Relaxed point defects in PbSr7O8 (Fm-3m)

Each is one defect in a periodic cell, named by the atoms that it adds and removes. Nearby atoms may have rearranged, and its site needn't be the most stable one. Unless it was free, the lattice is the bulk crystal's, which may come from another functional.

Sr in place of one O atom (O31Pb4Sr29, charge -1, atomic moments summing to 0.4 μB), loosely relaxed in r2SCAN+rVV10:
64
Lattice="0 10.2905 0 -10.2905 0 0 0 0 10.2905" pbc="T T T"
Sr -5.175 0.023 0.022
Sr -2.427 2.461 0.047
Sr -7.829 2.621 0.042
O -5.153 2.578 0.041
Sr -0.03 5.142 0.014
O -2.586 5.151 0.033
O -5.072 7.766 0.034
Sr -2.415 7.901 0.004
O -7.777 5.061 0.056
Pb -4.985 5.07 0.055
Sr -7.491 7.384 0.148
Pb -0.048 0.378 0.938
O -5.144 0.032 2.536
O -10.269 5.227 2.498
Sr -10.241 7.781 2.5
Sr -2.567 0.043 2.575
Sr -5.117 2.601 2.578
Sr -7.69 5.135 2.632
O -5.105 5.177 2.621
Sr -2.538 5.189 2.569
O -7.625 7.681 2.597
Sr -5.064 7.748 2.575
O -2.547 7.738 2.579
Sr -7.718 0.024 2.699
O -7.663 2.645 2.651
Sr -10.275 2.728 2.723
O -2.597 2.674 2.667
O -10.231 10.179 3.071
O -7.792 0.016 5.107
Pb -4.982 0.03 5.078
Sr -7.69 2.64 5.13
Pb -0.016 5.115 5.097
O -10.277 7.697 5.091
Sr -7.696 7.722 5.133
Sr -2.559 7.735 5.101
O -2.596 0.017 5.155
O -10.273 2.536 5.187
O -5.116 2.63 5.179
Sr -2.55 2.596 5.174
O -7.599 5.172 5.189
Sr -5.101 5.164 5.162
O -2.563 5.177 5.175
O -5.104 7.689 5.153
Sr -0.014 10.284 5.285
Sr -7.364 0.193 7.363
Sr -0.13 7.429 7.488
O -0.073 0.078 7.638
O -10.286 5.086 7.605
O -5.05 0.04 7.689
Sr -10.27 2.566 7.708
O -7.633 2.591 7.695
O -2.57 2.603 7.704
Sr -7.695 5.124 7.744
O -5.114 5.166 7.668
O -2.558 7.697 7.672
O -7.696 7.752 7.731
Sr -2.543 0.024 7.786
Sr -5.06 2.627 7.786
Sr -2.574 5.112 7.775
Sr -5.082 7.737 7.765
Sr -9.149 9.292 9.149
O -10.275 2.882 10.023
O -10.185 7.426 9.968
O -2.944 0.023 10.151

Sr in place of one O atom (O31Pb4Sr29, charge -3, atomic moments summing to 0.5 μB), relaxed in r2SCAN+rVV10:
64
Lattice="0 10.2905 0 -10.2905 0 0 0 0 10.2905" pbc="T T T"
Sr -4.941 0.009 0.042
O -5.075 2.548 0.006
Sr -2.5 2.497 0.002
Sr -7.739 2.725 0.01
O -7.851 5.143 0.018
O -2.626 5.103 0.003
Sr -7.737 7.527 0.015
Pb 0 0.253 0.396
Sr -2.509 0.002 2.533
Sr -5.158 2.566 2.55
O -0.004 5.148 2.519
Sr -5.163 7.743 2.533
Sr -10.244 7.762 2.484
O -5.052 0.016 2.575
Sr -10.251 2.576 2.558
O -2.578 2.594 2.595
Sr -7.725 5.147 2.584
Sr -2.548 5.148 2.577
O -5.114 5.155 2.624
O -7.695 7.634 2.645
O -2.573 7.714 2.568
Sr -7.728 0.001 2.69
O -7.685 2.667 2.663
O -0.054 10.23 2.875
O -7.855 0.012 5.12
Pb -5.056 0.001 5.107
O 0.001 2.528 5.145
Sr -7.725 2.593 5.14
Sr -2.544 2.582 5.145
Sr -5.137 5.148 5.143
Sr -7.73 7.707 5.137
O -5.119 7.67 5.135
Sr -2.546 7.703 5.131
O -2.63 10.286 5.113
O -5.113 2.626 5.15
O -2.619 5.146 5.151
Pb -10.267 5.184 5.189
O -7.651 5.157 5.163
O 0 7.711 5.16
Sr -0.051 10.286 5.166
Sr -7.732 0.014 7.473
O -0.1 10.273 7.515
O -7.677 2.633 7.645
Sr -5.149 2.54 7.745
O -2.572 2.569 7.702
Sr -7.723 5.147 7.715
O -5.114 5.138 7.664
Sr -2.539 5.137 7.719
O -10.279 5.162 7.691
O -7.691 7.666 7.657
Sr -5.151 7.74 7.736
O -2.577 7.685 7.673
O -5.148 10.284 7.707
Sr -2.547 10.277 7.708
Sr -10.241 2.481 7.781
Sr -10.257 7.823 7.826
O -2.776 10.137 10.095
O -0.085 2.869 10.207
Sr -7.548 10.25 10.193
Pb -5.045 5.128 10.278
Sr -0.041 5.166 10.28
O -0.139 7.49 10.255
O -5.122 7.674 10.274
Sr -2.548 7.719 10.272

Pb in place of one O atom (O31Pb5Sr28, charge +2), loosely relaxed in r2SCAN+rVV10:
64
Lattice="0 10.2905 0 -10.2905 0 0 0 0 10.2905" pbc="T T T"
O -5.037 2.377 0.042
O -7.913 5.253 0.043
Sr -0.029 5.119 0.063
O -2.565 5.245 0.149
O -5.049 7.724 0.148
O -0.031 7.725 0.068
Sr -2.522 7.773 0.051
Pb -0.154 10.135 0.058
Sr -5.168 10.26 0.065
O -2.564 10.264 0.068
O -0.224 2.634 0.218
O -7.655 10.066 0.218
Pb -4.806 5.482 0.324
Pb -8.259 2.032 0.497
Sr -5.078 2.544 2.523
Sr -7.748 5.213 2.523
O -2.656 2.559 2.614
O -5.082 5.209 2.6
O -7.728 7.635 2.614
O -2.589 7.697 2.642
Sr -0.241 2.522 2.697
O -0.014 5.102 2.655
Sr -2.533 5.151 2.701
Sr -0.034 7.695 2.658
Sr -5.135 7.759 2.701
Sr -7.771 10.05 2.697
O -0.057 10.235 2.708
O -5.191 10.277 2.656
Sr -2.599 10.252 2.657
O -5.148 2.628 5.002
O -7.664 5.141 5.003
Sr -7.743 2.547 5.11
Sr -5.166 5.126 5.147
Pb -0.087 5.114 5.125
Pb -5.175 10.204 5.126
Sr -2.55 2.546 5.176
O -0.017 2.502 5.191
O -2.599 5.131 5.207
Sr -7.747 7.739 5.176
O -5.162 7.692 5.206
Sr -2.58 7.714 5.225
O -0.018 7.725 5.206
O -7.786 10.273 5.19
O -2.564 10.275 5.206
Sr -0.019 10.27 5.242
Sr -4.983 2.313 7.389
O -7.635 2.657 7.395
Sr -7.977 5.309 7.39
O -5.244 5.046 7.625
O -2.55 2.535 7.715
O -7.753 7.742 7.715
Sr -7.739 0.061 7.829
Sr -10.232 2.553 7.83
Sr -2.624 5.11 7.761
Sr -5.177 7.666 7.759
O -2.606 7.683 7.784
Sr -0.052 7.713 7.762
Sr -2.579 10.237 7.761
O -0.04 10.252 7.769
O -0.092 5.124 7.87
O -5.169 10.198 7.871
Sr -6.564 3.727 9.243
Sr -2.632 2.555 10.279
Sr -7.741 7.659 10.279

Pb in place of one O atom (O31Pb5Sr28, charge +4), loosely relaxed in r2SCAN+rVV10:
64
Lattice="0 10.2905 0 -10.2905 0 0 0 0 10.2905" pbc="T T T"
Sr -5.065 0.031 0.034
O -5.191 2.581 0.022
Sr -2.676 2.705 0.022
Pb -5.003 5.034 -0.001
O -2.615 5.198 0.003
Sr -2.566 7.738 0.006
O -5.026 7.881 0.038
O -2.655 0.128 0.128
O -0.131 2.587 0.112
Sr -7.336 7.134 0.216
Pb -0.493 0.397 0.398
O -7.746 2.526 2.525
O -0.015 5.211 2.509
O -5.19 0.021 2.586
O -0.132 0.112 2.586
Sr -5.158 2.619 2.618
O -2.586 2.584 2.583
Sr -7.737 5.072 2.648
O -5.165 5.166 2.604
Sr -2.582 5.175 2.615
Sr -10.267 7.724 2.552
O -7.692 7.706 2.553
Sr -5.092 7.708 2.62
O -2.535 7.759 2.553
Sr -7.738 10.283 2.621
Sr -2.675 0.022 2.704
Sr -0.036 2.697 2.696
O -7.907 10.284 4.908
Pb -5.003 0.002 5.03
Sr -7.74 2.648 5.072
Pb -0.043 5.139 5.139
Sr -7.719 7.702 5.087
Sr -2.581 7.692 5.134
O -0.005 7.76 5.077
Sr -0.041 10.286 5.141
O -2.618 0.001 5.197
O -0.017 2.509 5.21
O -5.167 2.605 5.167
Sr -2.584 2.614 5.175
O -7.671 5.162 5.163
Sr -5.146 5.166 5.165
O -2.604 5.159 5.16
O -5.139 7.718 5.169
Sr -7.329 0.219 7.129
Sr -0.081 7.533 7.534
Sr -2.57 0.008 7.738
Sr -10.264 2.552 7.724
O -7.689 2.554 7.707
Sr -5.089 2.619 7.711
Sr -7.719 5.088 7.702
Sr -2.582 5.135 7.693
O -5.139 5.168 7.719
O -2.535 7.74 7.737
O -9.952 10.126 7.718
O -2.532 2.555 7.758
O -0.002 5.077 7.759
Sr -5.099 7.751 7.753
O -5.025 0.036 7.886
O -7.75 7.88 7.878
Pb -8.715 9.364 9.357
O -9.952 7.722 10.126
Sr -7.739 2.621 10.282
O -7.902 4.911 10.284
Sr -0.04 5.14 10.285

Pb in place of one O atom (O31Pb5Sr28, charge -2), loosely relaxed in r2SCAN+rVV10:
64
Lattice="0 10.2905 0 -10.2905 0 0 0 0 10.2905" pbc="T T T"
O -5.1 2.628 0.013
O -0.196 2.797 0.034
Sr -7.555 2.921 0.017
Sr -7.653 7.489 0.006
O -0.084 7.504 0.024
O -5.087 7.729 0.006
Sr -5.128 10.287 0.003
Pb -0.303 10.008 0.295
Sr -10.19 2.491 2.45
Sr -2.578 0.007 2.543
Sr -5.107 2.568 2.583
O -2.548 2.574 2.592
O -7.628 2.691 2.647
O -10.286 5.128 2.553
O -5.091 5.142 2.628
Sr -2.518 5.131 2.588
Sr -7.738 5.158 2.608
O -7.657 7.647 2.642
Sr -10.24 7.696 2.583
Sr -5.118 7.707 2.578
O -2.566 7.701 2.595
O -5.085 10.278 2.555
Sr -7.661 10.286 2.798
O -0.071 10.263 2.789
O -7.943 0.007 5.099
Pb -5.012 0.006 5.114
Sr -0.078 0.012 5.147
O -10.267 2.562 5.146
Sr -7.733 2.608 5.128
O -5.08 2.611 5.146
O -7.626 5.15 5.138
O -2.587 5.137 5.147
Sr -7.732 7.68 5.131
O -5.09 7.656 5.143
O -2.667 10.287 5.095
Sr -2.493 2.583 5.158
Pb -10.269 5.082 5.213
Sr -5.108 5.135 5.152
O -10.28 7.741 5.155
Sr -2.512 7.697 5.166
Sr -7.555 10.267 7.369
O -0.185 10.259 7.492
O -7.619 2.693 7.593
O -7.634 7.636 7.601
O -5.098 10.281 7.649
Sr -2.574 0.006 7.718
Sr -5.111 2.57 7.722
O -2.556 2.594 7.689
O -10.269 5.145 7.728
O -5.08 5.147 7.678
Sr -2.494 5.127 7.704
Sr -7.737 5.155 7.679
Sr -5.111 7.713 7.715
O -2.554 7.691 7.719
Sr -10.198 7.843 7.8
Sr -10.164 2.371 7.921
O -2.893 0.141 10.127
Pb -8.044 0.113 10.171
Sr -2.581 2.56 10.275
Sr -0.081 5.145 10.28
O -7.955 5.19 10.279
Pb -5.008 5.174 10.279
O -2.673 5.189 10.289
Sr -2.578 7.752 10.287

Pb in place of one O atom (O31Pb5Sr28, charge -4), loosely relaxed in r2SCAN+rVV10:
64
Lattice="0 10.2905 0 -10.2905 0 0 0 0 10.2905" pbc="T T T"
Sr -2.522 2.491 0.004
O -5.104 2.578 0.012
Sr -7.641 2.834 0.011
Pb -4.995 5.138 0
O -2.658 5.128 0.027
Sr -0.089 5.132 0.001
Sr -7.636 7.44 0.01
O -5.109 7.706 0.014
Sr -2.522 7.786 0.005
Pb -0.586 10.284 0.614
Sr -10.266 2.512 2.449
Sr -10.267 7.768 2.443
O -0.018 5.14 2.504
O -5.138 10.288 2.507
Sr -5.129 2.582 2.575
O -2.623 2.634 2.647
O -7.654 2.656 2.626
Sr -7.774 5.136 2.599
O -5.122 5.144 2.624
Sr -2.523 5.141 2.596
O -7.657 7.615 2.628
Sr -5.137 7.702 2.574
O -2.628 7.653 2.648
Sr -2.659 10.285 2.621
Sr -7.711 10.285 2.743
O -10.238 10.279 2.905
O -10.28 2.541 5.14
Sr -7.756 2.607 5.109
O -5.1 2.622 5.149
O -7.618 5.138 5.13
Sr -5.114 5.143 5.149
O -10.277 7.719 5.148
Sr -7.75 7.672 5.112
O -5.089 7.659 5.146
O -7.888 10.285 5.084
Pb -5.034 10.287 5.106
O -2.649 10.282 5.119
Sr -2.496 2.592 5.166
Pb -10.28 5.141 5.204
O -2.594 5.144 5.184
Sr -2.493 7.688 5.168
Sr -0.055 10.281 5.171
Sr -7.534 10.286 7.36
O -0.215 0 7.474
O -7.596 2.68 7.561
O -10.262 5.148 7.647
O -7.59 7.597 7.562
O -5.128 10.289 7.608
Sr -5.1 2.582 7.728
O -2.562 2.598 7.701
Sr -7.749 5.139 7.683
O -5.071 5.14 7.665
Sr -2.473 5.143 7.732
Sr -5.103 7.701 7.726
O -2.565 7.691 7.702
Sr -2.59 10.287 7.686
Sr -10.164 2.368 7.872
Sr -10.163 7.921 7.883
O -3.002 10.279 10.007
Pb -8.314 10.275 10.109
O -0.023 2.873 10.185
O -0.02 7.394 10.188
O -7.915 5.139 10.283
Sr -5.226 10.287 10.277

Pb in place of one O atom (O31Pb5Sr28, charge +3, atomic moments summing to 0.7 μB), loosely relaxed in r2SCAN+rVV10:
64
Lattice="0 10.2905 0 -10.2905 0 0 0 0 10.2905" pbc="T T T"
O -5.21 2.522 0.003
Sr -2.742 2.737 0.002
Sr -7.422 7.258 0.014
O -0.03 2.744 0.058
Pb -0.7 0.644 0.64
O -5.214 0.007 2.528
O -7.747 2.544 2.543
O 0 5.232 2.501
O -7.681 7.718 2.473
Sr -5.167 2.595 2.59
O -2.59 2.596 2.596
Sr -7.711 5.116 2.6
O -5.138 5.155 2.594
Sr -2.57 5.188 2.599
Sr -10.254 7.748 2.562
Sr -5.109 7.706 2.573
O -2.531 7.766 2.552
Sr -2.746 0.001 2.736
O -0.034 0.055 2.738
Sr -7.736 10.288 2.655
Sr -0.007 2.757 2.757
O -7.855 10.263 4.977
Sr -7.713 2.6 5.116
O -7.634 5.126 5.125
Sr -5.115 5.139 5.143
O -2.574 5.151 5.149
O -10.271 7.738 5.093
Sr -7.69 7.664 5.076
O -5.112 7.689 5.129
Sr -2.555 7.689 5.141
Pb -5.02 10.284 5.109
O -0.001 2.499 5.233
O -5.139 2.592 5.152
Sr -2.57 2.602 5.188
Pb -0.013 5.161 5.161
O -2.592 10.287 5.209
Sr -0.029 10.278 5.183
Sr -7.417 0.013 7.254
Sr -10.25 7.57 7.571
O -7.682 2.472 7.719
Sr -10.256 2.562 7.749
Sr -5.109 2.578 7.703
O -10.265 5.093 7.738
Sr -7.686 5.077 7.661
O -5.109 5.132 7.692
Sr -2.552 5.139 7.688
O -7.659 7.71 7.71
Sr -5.062 7.699 7.696
O -2.484 7.712 7.713
O -2.531 2.551 7.766
O -10.025 10.147 7.767
O -5.04 10.284 7.784
Sr -2.546 10.278 7.756
Pb -8.996 9.637 9.631
O -10.023 7.768 10.147
Sr -7.734 2.657 10.287
O -7.845 4.981 10.263
Pb -5.024 5.107 10.284
O -2.588 5.208 10.285
Sr -0.027 5.185 10.277
O -5.041 7.781 10.281
Sr -2.544 7.755 10.28
Sr -5.14 10.275 10.279
O -2.805 10.283 10.286

Pb in place of one O atom (O31Pb5Sr28, charge +1, atomic moments summing to 0.6 μB), loosely relaxed in r2SCAN+rVV10:
64
Lattice="0 10.2905 0 -10.2905 0 0 0 0 10.2905" pbc="T T T"
O -5.008 2.37 0.013
O -7.919 5.284 0.013
O -2.599 0 0.082
Sr -0.03 5.152 0.059
O -2.581 5.275 0.128
O -5.017 7.709 0.128
O -0.002 7.691 0.082
Sr -2.496 7.797 0.058
Pb -0.126 10.165 0.095
Sr -5.137 10.26 0.06
O -0.324 2.778 0.168
O -7.512 9.966 0.168
Pb -4.813 5.477 0.282
Pb -8.332 1.958 0.571
Sr -5.101 2.536 2.501
Sr -7.755 5.19 2.501
O -2.673 2.562 2.622
O -5.088 5.202 2.596
O -7.727 7.618 2.623
O -2.597 7.692 2.648
Sr -0.257 2.51 2.661
Sr -2.542 5.149 2.688
O -0.023 5.091 2.656
Sr -5.139 7.749 2.687
Sr -0.032 7.674 2.662
Sr -7.782 10.035 2.66
O -5.201 10.267 2.657
Sr -2.617 10.257 2.661
O -0.122 10.169 2.756
O -5.154 2.624 5.01
O -7.666 5.138 5.01
Sr -7.754 2.539 5.105
Sr -5.164 5.125 5.144
Pb -0.07 5.101 5.137
Pb -5.187 10.219 5.137
Sr -2.555 2.544 5.174
O -0.021 2.514 5.173
O -2.609 5.133 5.204
Sr -7.75 7.737 5.174
O -5.161 7.68 5.204
Sr -2.575 7.72 5.225
O -0.015 7.73 5.222
O -7.774 10.271 5.172
O -2.559 10.278 5.221
Sr -0.009 10.279 5.242
Sr -4.987 2.36 7.417
O -7.641 2.647 7.401
Sr -7.933 5.3 7.417
O -5.251 5.042 7.643
O -2.549 2.547 7.7
O -7.738 7.738 7.7
Sr -2.608 5.115 7.755
O -0.075 5.147 7.841
Sr -5.169 7.686 7.754
O -2.596 7.69 7.784
Sr -0.03 7.733 7.774
O -5.147 10.219 7.842
Sr -2.562 10.255 7.774
O -0.023 10.272 7.753
Sr -7.732 0.065 7.877
Sr -10.222 2.563 7.877
Sr -6.638 3.652 9.325
Sr -2.649 2.572 10.274
Sr -7.721 7.642 10.274

Pb in place of one O atom (O31Pb5Sr28, charge -1, atomic moments summing to 0.5 μB), relaxed in r2SCAN+rVV10:
64
Lattice="0 10.2905 0 -10.2905 0 0 0 0 10.2905" pbc="T T T"
O -5.103 2.612 0.012
Sr -7.563 2.956 0.029
O -2.655 5.185 0.002
Sr -7.664 7.5 0.01
O -0.038 7.543 0
O -5.1 7.743 0.001
O -0.131 2.772 0.064
Pb -0.363 9.954 0.347
Sr -10.236 2.541 2.501
O -10.285 5.141 2.539
O -5.099 10.287 2.543
Sr -2.598 0.003 2.57
O -7.656 2.629 2.584
Sr -5.106 2.577 2.579
O -2.554 2.565 2.593
O -5.102 5.142 2.63
Sr -2.532 5.127 2.599
Sr -7.727 5.152 2.615
O -7.673 7.65 2.636
Sr -10.25 7.674 2.613
Sr -5.125 7.709 2.58
O -2.565 7.702 2.588
O -0.025 0.001 2.749
Sr -7.671 10.28 2.786
O -7.92 0.012 5.077
Pb -5.01 0.009 5.119
Sr -0.075 0.011 5.142
Sr -7.724 2.615 5.125
O -5.086 2.602 5.141
O -7.618 5.155 5.132
Sr -7.726 7.674 5.135
O -5.103 7.656 5.146
O -10.284 7.751 5.149
O -2.648 10.286 5.101
O -10.268 2.557 5.156
Sr -2.503 2.587 5.169
Pb -10.281 5.069 5.221
Sr -5.105 5.131 5.156
O -2.581 5.135 5.153
Sr -2.53 7.689 5.163
Sr -7.57 10.258 7.334
O -0.123 10.226 7.516
O -7.625 2.706 7.582
Sr -2.559 0.01 7.712
Sr -5.118 2.565 7.722
O -2.545 2.588 7.7
O -10.271 5.133 7.728
O -5.086 5.147 7.688
Sr -2.506 5.12 7.702
Sr -7.727 5.163 7.672
O -7.656 7.701 7.66
Sr -5.106 7.711 7.712
O -2.554 7.694 7.722
O -5.106 10.275 7.668
Sr -10.235 7.788 7.752
Sr -10.156 2.377 7.914
Pb -8.077 0.149 10.137
O -2.85 0.143 10.129
Sr -5.085 0.006 10.283
Sr -2.562 2.569 10.277
Sr -0.078 5.147 10.276
O -7.932 5.21 10.271
Pb -5.008 5.171 10.276
Sr -2.597 7.724 10.285

Pb in place of one O atom (O31Pb5Sr28, charge -3, atomic moments summing to 0.5 μB), loosely relaxed in r2SCAN+rVV10:
64
Lattice="0 10.2905 0 -10.2905 0 0 0 0 10.2905" pbc="T T T"
O -5.11 2.587 0.01
Sr -7.633 2.844 0.019
O -2.684 5.133 0.015
Sr -7.62 7.425 0.017
O -5.108 7.701 0.011
Pb -0.468 0.003 0.518
Sr -10.254 2.53 2.478
O -0.011 5.14 2.514
Sr -10.249 7.753 2.47
O -5.122 10.287 2.528
Sr -5.121 2.577 2.574
O -2.595 2.607 2.625
O -7.654 2.656 2.627
Sr -7.768 5.135 2.599
O -5.112 5.141 2.627
Sr -2.526 5.142 2.588
O -7.652 7.615 2.627
Sr -5.122 7.705 2.574
O -2.595 7.679 2.622
Sr -2.63 10.286 2.592
Sr -7.717 10.285 2.761
O -10.282 10.281 2.874
O -10.281 2.546 5.144
Sr -7.751 2.604 5.116
O -5.096 2.617 5.141
O -7.623 5.137 5.125
O -10.279 7.72 5.147
Sr -7.748 7.672 5.116
O -5.092 7.664 5.14
O -7.91 10.281 5.082
Pb -5.034 10.286 5.098
O -2.663 10.286 5.1
Sr -2.499 2.591 5.166
Pb -10.285 5.144 5.216
Sr -5.117 5.142 5.154
O -2.594 5.143 5.169
Sr -2.498 7.693 5.164
Sr -0.068 10.283 5.168
Sr -7.537 10.284 7.349
O -0.217 10.286 7.487
O -7.615 2.671 7.571
O -7.609 7.6 7.57
O -5.121 10.286 7.615
Sr -5.112 2.576 7.722
O -2.567 2.596 7.697
O -10.264 5.143 7.671
Sr -7.741 5.136 7.677
O -5.075 5.139 7.672
Sr -2.483 5.142 7.73
Sr -5.111 7.705 7.722
O -2.568 7.688 7.696
Sr -2.595 10.286 7.688
Sr -10.173 2.373 7.883
Sr -10.169 7.911 7.892
O -2.965 10.285 10.024
Pb -8.206 10.271 10.119
O -0.112 2.849 10.247
O -0.112 7.427 10.249
Sr -2.548 2.493 10.288
O -7.943 5.136 10.261
Pb -5.007 5.138 10.288
Sr -0.088 5.138 10.264
Sr -2.547 7.791 10.286
Sr -5.185 10.286 10.284

Pb in place of one Sr atom (O32Pb5Sr27, charge +2), relaxed in r2SCAN+rVV10:
64
Lattice="0 10.2905 0 -10.2905 0 0 0 0 10.2905" pbc="T T T"
O -2.631 0 0
Pb -5.138 5.136 0.029
O -2.579 5.143 0.002
Sr -5.145 10.289 0.001
Sr -5.143 7.725 2.548
Sr -7.723 0 2.555
O -7.706 2.584 2.584
Sr -5.145 2.551 2.572
O -2.585 2.581 2.579
Sr -0.002 2.559 2.562
O -10.287 5.141 2.583
Sr -7.727 5.148 2.555
Sr -2.557 5.14 2.569
Sr -10.286 7.726 2.56
O -7.704 7.708 2.58
O -2.58 7.7 2.578
O -10.286 10.289 2.623
O -5.141 10.28 2.581
Sr -2.559 10.287 2.564
O -5.153 5.151 2.797
Sr 0.001 0.001 5.137
Sr -7.709 2.547 5.144
O -10.284 2.587 5.143
Sr -2.571 2.564 5.137
O -5.144 2.898 5.132
Pb -10.239 5.137 5.145
O -7.493 5.158 5.133
Pb -5.143 5.151 5.138
O -2.853 5.155 5.144
O -5.154 7.563 5.141
Sr -7.74 7.725 5.144
Sr -2.549 7.72 5.14
O 0.001 7.71 5.144
O -7.711 10.281 5.138
O -2.581 10.284 5.146
Pb -5.14 10.185 5.151
O -5.146 5.163 7.435
Sr -7.724 0 7.721
O -7.703 2.586 7.703
Sr -5.145 2.562 7.712
O -2.587 2.581 7.698
Sr 0 2.56 7.725
O -10.287 5.141 7.702
Sr -7.722 5.146 7.73
Sr -2.566 5.142 7.723
Sr -10.284 7.724 7.728
O -7.702 7.706 7.707
Sr -5.138 7.719 7.738
O -2.576 7.702 7.701
O -10.288 10.289 7.651
O -5.141 10.285 7.706
Sr -2.56 10.285 7.727
Pb -0.002 0.002 10.282
O -10.286 2.629 10.289
Sr -7.722 2.556 10.289
O -5.14 2.582 10.287
Sr -2.559 2.563 10.284
Sr -10.288 5.142 10.287
O -7.707 5.14 10.287
Sr -7.729 7.725 10.289
O -5.144 7.709 10.289
Sr -2.56 7.727 10.283
O 0.001 7.654 10.289
O -7.657 10.287 10.283

Pb in place of one Sr atom (O32Pb5Sr27, charge +1, atomic moments summing to 0.9 μB), loosely relaxed in r2SCAN+rVV10:
64
Lattice="0 10.2905 0 -10.2905 0 0 0 0 10.2905" pbc="T T T"
O -5.133 2.534 0.002
O -10.28 2.618 0.004
Sr -7.71 2.552 0.008
Sr -2.556 2.553 0.006
Sr -10.284 5.143 0.003
O -7.745 5.129 0.014
Pb -5.139 5.138 0.025
O -2.531 5.13 0.003
O -10.279 7.667 0.007
Sr -7.708 7.703 0.009
O -5.133 7.747 0.013
Sr -2.558 7.706 0.007
Pb -10.279 10.285 0.007
O -7.66 10.274 0.008
Sr -5.136 10.285 0.003
O -2.611 10.276 0.006
O -5.133 5.128 2.323
O -5.133 10.272 2.546
Sr -10.28 2.554 2.572
O -7.699 2.569 2.589
Sr -5.138 2.556 2.56
O -2.569 2.573 2.59
O -10.268 5.13 2.55
Sr -7.709 5.137 2.572
Sr -2.555 5.139 2.559
Sr -10.275 7.706 2.577
O -7.695 7.7 2.59
Sr -5.134 7.711 2.572
O -2.566 7.7 2.59
O -10.278 10.276 2.624
Sr -7.708 10.28 2.577
Sr -2.557 10.282 2.575
O -10.279 2.542 5.149
Sr -7.72 2.552 5.148
Sr -2.56 2.558 5.146
O -5.15 2.869 5.124
Pb -10.26 5.144 5.148
O -7.97 5.134 5.149
O -2.866 5.151 5.131
Sr -2.556 7.72 5.149
Sr -10.281 10.288 5.15
Pb -5.107 5.112 5.172
O -10.271 7.743 5.154
Sr -7.714 7.707 5.151
O -5.137 7.967 5.158
O -7.738 10.268 5.154
Pb -5.137 10.26 5.153
O -2.536 10.279 5.154
O -5.151 5.158 7.415
Sr -10.282 2.551 7.727
O -7.696 2.577 7.714
Sr -5.141 2.56 7.723
O -2.578 2.583 7.709
O -10.279 5.131 7.742
Sr -7.722 5.145 7.731
Sr -2.563 5.148 7.723
Sr -10.276 7.705 7.731
O -7.696 7.704 7.72
Sr -5.134 7.718 7.734
O -2.568 7.702 7.715
O -10.282 10.276 7.674
Sr -7.714 10.286 7.731
O -5.135 10.279 7.739
Sr -2.558 10.289 7.73
